Relaxed surfaces of CePO4 (P6222)

Miller indices refer to the conventional cell with roughly a = 7.1 Å, c = 6.5 Å. A slab's termination, or an adsorbate's site, needn't be the most stable one. Unless it was free, the lattice is the bulk crystal's, which may come from another functional.

A (10-10) slab (6 Ce, 24 O and 6 P atoms, net moment 2 μB), relaxed in r2SCAN+U with the first 8 atoms held:
36
Lattice="6.4445 0 0 0 7.1672 0 0 0 26.9192" pbc="T T F"
O 4.35 0.663 6.582
O 2.09 6.504 6.585
P 3.221 0.001 7.391
Ce 6.441 7.166 7.518
O 2.426 1.007 8.283
O 4.019 6.163 8.283
O 6.316 1.486 9.324
O 0.128 5.681 9.324
O 4.448 2.964 10.191
O 1.996 4.204 10.192
Ce 2.178 1.796 10.498
P 5.381 1.79 10.521
P 1.063 5.378 10.521
Ce 4.266 5.372 10.498
O 4.446 0.614 10.84
O 1.998 6.554 10.84
O 6.334 2.086 11.684
O 0.11 5.082 11.684
O 2.28 2.719 12.778
O 4.165 4.449 12.778
Ce 0 3.584 13.633
P 3.222 3.584 13.621
O 4.157 2.702 14.477
O 2.287 4.467 14.477
O 0.232 2.045 15.468
O 6.212 5.125 15.466
O 1.976 0.59 16.648
O 4.469 6.582 16.646
Ce 4.322 1.826 16.679
Ce 2.122 5.345 16.677
P 1.014 1.802 16.791
P 5.43 5.369 16.789
O 2.003 2.964 17.078
O 4.441 4.208 17.077
O 6.376 1.638 17.846
O 0.068 5.533 17.844

A (10-10) slab with H2O added as an adsorbate (6 Ce, 2 H, 25 O and 6 P atoms, net moment 2 μB), relaxed in r2SCAN+U with the first 12 atoms held:
39
Lattice="6.4445 0 0 0 7.1672 0 0 0 26.9192" pbc="T T F"
O 6.379 1.639 6.582
O 0.068 5.538 6.591
O 2.006 2.965 7.351
O 4.441 4.212 7.36
P 1.016 1.804 7.638
P 5.431 5.373 7.648
O 1.978 0.592 7.782
Ce 4.327 1.831 7.751
Ce 2.121 5.346 7.755
O 4.469 6.585 7.79
O 0.232 2.049 8.958
O 6.214 5.129 8.968
O 4.159 2.7 9.961
O 2.286 4.459 9.956
Ce 0.001 3.586 10.798
P 3.223 3.581 10.815
O 2.283 2.717 11.664
O 4.163 4.452 11.657
O 0.125 5.145 12.685
O 6.328 2.149 12.784
O 4.444 0.686 13.64
O 2.002 6.615 13.563
P 1.062 5.437 13.86
Ce 4.266 5.435 13.907
Ce 2.175 1.846 13.964
P 5.385 1.861 13.958
O 1.994 4.266 14.209
O 4.45 3.036 14.289
O 0.108 5.735 15.042
O 6.327 1.559 15.146
O 2.41 1.012 16.181
O 4.036 6.191 16.161
Ce 6.433 7.125 16.922
P 3.239 0.024 17.062
O 4.359 0.728 17.847
O 2.148 6.492 17.889
H 5.915 4.137 18.034
O 6.386 4.952 18.235
H 0.887 4.758 18.336

A (10-10) slab with H2O added as an adsorbate (6 Ce, 2 H, 25 O and 6 P atoms, net moment 2 μB), relaxed in r2SCAN+U with the first 12 atoms held:
39
Lattice="6.4445 0 0 0 7.1672 0 0 0 26.9192" pbc="T T F"
O 6.379 1.639 6.582
O 0.068 5.538 6.591
O 2.006 2.965 7.351
O 4.441 4.212 7.36
P 1.016 1.804 7.638
P 5.431 5.373 7.648
O 1.978 0.592 7.782
Ce 4.327 1.831 7.751
Ce 2.121 5.346 7.755
O 4.469 6.585 7.79
O 0.232 2.049 8.958
O 6.214 5.129 8.968
O 4.161 2.715 9.958
O 2.288 4.471 9.965
P 3.222 3.587 10.818
Ce 6.442 3.582 10.799
O 2.279 2.71 11.652
O 4.157 4.449 11.677
O 6.303 2.063 12.696
O 0.134 5.068 12.746
O 4.421 0.583 13.557
O 2.007 6.521 13.659
P 5.382 1.744 13.888
Ce 2.146 1.766 13.9
P 1.065 5.336 13.935
Ce 4.288 5.343 13.95
O 4.449 2.919 14.246
O 2.013 4.165 14.248
O 6.347 1.403 15.033
O 0.112 5.596 15.118
O 4.082 6.344 16.173
O 2.327 1.028 16.256
P 3.414 0.273 17.009
Ce 0.031 7.037 17.029
O 4.486 1.088 17.68
O 2.47 6.712 18.113
O 6.07 5.563 18.508
H 2.921 6.069 18.673
H 5.901 4.722 18.932

A (10-10) slab with H2O added as an adsorbate (6 Ce, 2 H, 25 O and 6 P atoms, net moment 2 μB), relaxed in r2SCAN+U with the first 12 atoms held:
39
Lattice="6.4445 0 0 0 7.1672 0 0 0 26.9192" pbc="T T F"
O 6.379 1.639 6.582
O 0.068 5.538 6.591
O 2.006 2.965 7.351
O 4.441 4.212 7.36
P 1.016 1.804 7.638
P 5.431 5.373 7.648
O 1.978 0.592 7.782
Ce 4.327 1.831 7.751
Ce 2.121 5.346 7.755
O 4.469 6.585 7.79
O 0.232 2.049 8.958
O 6.214 5.129 8.968
O 4.162 2.706 9.958
O 2.289 4.465 9.957
Ce 0.003 3.584 10.796
P 3.225 3.585 10.814
O 2.285 2.717 11.658
O 4.164 4.453 11.66
O 6.331 2.102 12.747
O 0.125 5.098 12.723
O 4.45 0.632 13.607
O 2.004 6.568 13.594
Ce 2.18 1.807 13.943
P 5.389 1.809 13.921
P 1.067 5.388 13.894
Ce 4.272 5.389 13.932
O 2.003 4.218 14.234
O 4.455 2.983 14.254
O 6.334 1.507 15.108
O 0.119 5.679 15.083
O 2.418 1.009 16.173
O 4.057 6.201 16.175
Ce 6.436 7.124 16.917
P 3.258 0.044 17.065
O 4.38 0.761 17.834
O 2.181 6.519 17.914
H 6.091 4.232 18.46
H 1.008 5.027 18.539
O 0.043 5.106 18.463

A (10-10) slab with H2O added as an adsorbate (6 Ce, 2 H, 25 O and 6 P atoms, net moment 2 μB), relaxed in r2SCAN+U with the first 8 atoms held:
39
Lattice="6.4445 0 0 0 7.1672 0 0 0 26.9192" pbc="T T F"
O 4.35 0.663 6.582
O 2.09 6.504 6.585
P 3.221 0.001 7.391
Ce 6.441 7.166 7.518
O 2.426 1.007 8.283
O 4.019 6.163 8.283
O 6.316 1.486 9.324
O 0.128 5.681 9.324
O 4.449 2.966 10.19
O 1.997 4.205 10.191
Ce 2.179 1.797 10.495
P 5.382 1.792 10.522
P 1.064 5.378 10.521
Ce 4.267 5.373 10.499
O 4.448 0.615 10.842
O 1.999 6.555 10.839
O 6.335 2.09 11.685
O 0.113 5.085 11.686
O 2.285 2.711 12.768
O 4.169 4.448 12.778
Ce 0.009 3.589 13.637
P 3.224 3.577 13.616
O 4.164 2.691 14.464
O 2.289 4.447 14.476
O 0.215 2.063 15.488
O 6.238 5.121 15.497
O 1.96 0.604 16.647
O 4.453 6.578 16.596
Ce 4.305 1.819 16.656
Ce 2.137 5.365 16.699
P 0.999 1.812 16.807
P 5.41 5.371 16.785
O 1.986 2.969 17.113
O 4.429 4.201 17.059
O 6.358 1.634 17.861
O 6.44 5.555 17.888
H 1.243 5.549 19.31
O 2.218 5.551 19.286
H 2.509 4.794 19.802

A (10-10) slab with NH3 added as an adsorbate (6 Ce, 3 H, 1 N, 24 O and 6 P atoms, net moment 2 μB), relaxed in r2SCAN+U with the first 12 atoms held:
40
Lattice="6.4445 0 0 0 7.1672 0 0 0 26.9192" pbc="T T F"
O 6.379 1.639 6.582
O 0.068 5.538 6.591
O 2.006 2.965 7.351
O 4.441 4.212 7.36
P 1.016 1.804 7.638
P 5.431 5.373 7.648
O 1.978 0.592 7.782
Ce 4.327 1.831 7.751
Ce 2.121 5.346 7.755
O 4.469 6.585 7.79
O 0.232 2.049 8.958
O 6.214 5.129 8.968
O 4.159 2.693 9.962
O 2.288 4.455 9.952
Ce 0.003 3.59 10.797
P 3.222 3.576 10.814
O 2.282 2.718 11.666
O 4.163 4.451 11.652
O 0.128 5.214 12.632
O 6.335 2.224 12.834
O 1.993 6.686 13.541
O 4.44 0.762 13.656
P 1.056 5.499 13.814
Ce 4.257 5.499 13.869
Ce 2.175 1.907 13.996
P 5.384 1.928 14
O 1.992 4.331 14.161
O 4.459 3.11 14.337
O 0.094 5.776 14.995
O 6.315 1.605 15.192
O 4.009 6.234 16.117
O 2.434 1.081 16.205
Ce 6.417 7.098 16.927
H 5.975 4.041 16.997
P 3.226 0.043 17.057
N 6.124 4.613 17.824
O 4.355 0.679 17.89
O 2.124 6.498 17.857
H 0.555 4.323 18.245
H 5.37 4.391 18.465

A (10-10) slab with NH3 added as an adsorbate (6 Ce, 3 H, 1 N, 24 O and 6 P atoms, net moment 2 μB), relaxed in r2SCAN+U with the first 8 atoms held:
40
Lattice="6.4445 0 0 0 7.1672 0 0 0 26.9192" pbc="T T F"
O 4.35 0.663 6.582
O 2.09 6.504 6.585
P 3.221 0.001 7.391
Ce 6.441 7.166 7.518
O 2.426 1.007 8.283
O 4.019 6.163 8.283
O 6.316 1.486 9.324
O 0.128 5.681 9.324
O 4.447 2.962 10.191
O 1.996 4.201 10.189
Ce 2.177 1.794 10.5
P 5.38 1.789 10.52
P 1.062 5.374 10.522
Ce 4.265 5.371 10.495
O 4.445 0.612 10.839
O 1.996 6.551 10.843
O 6.33 2.083 11.686
O 0.11 5.075 11.685
O 2.277 2.722 12.778
O 4.158 4.463 12.766
P 3.218 3.597 13.613
Ce 6.433 3.572 13.638
O 4.154 2.737 14.481
O 2.274 4.489 14.454
O 0.219 1.992 15.449
O 6.225 5.058 15.542
O 1.992 0.544 16.589
P 1.032 1.757 16.75
Ce 4.323 1.759 16.694
Ce 2.135 5.304 16.659
O 4.482 6.514 16.714
P 5.447 5.306 16.867
O 2.012 2.931 17.012
O 4.462 4.149 17.176
O 0.001 1.588 17.852
O 0.093 5.486 17.917
N 3.959 1.676 19.317
H 4.358 2.559 19.618
H 4.553 0.945 19.692
H 3.03 1.595 19.713
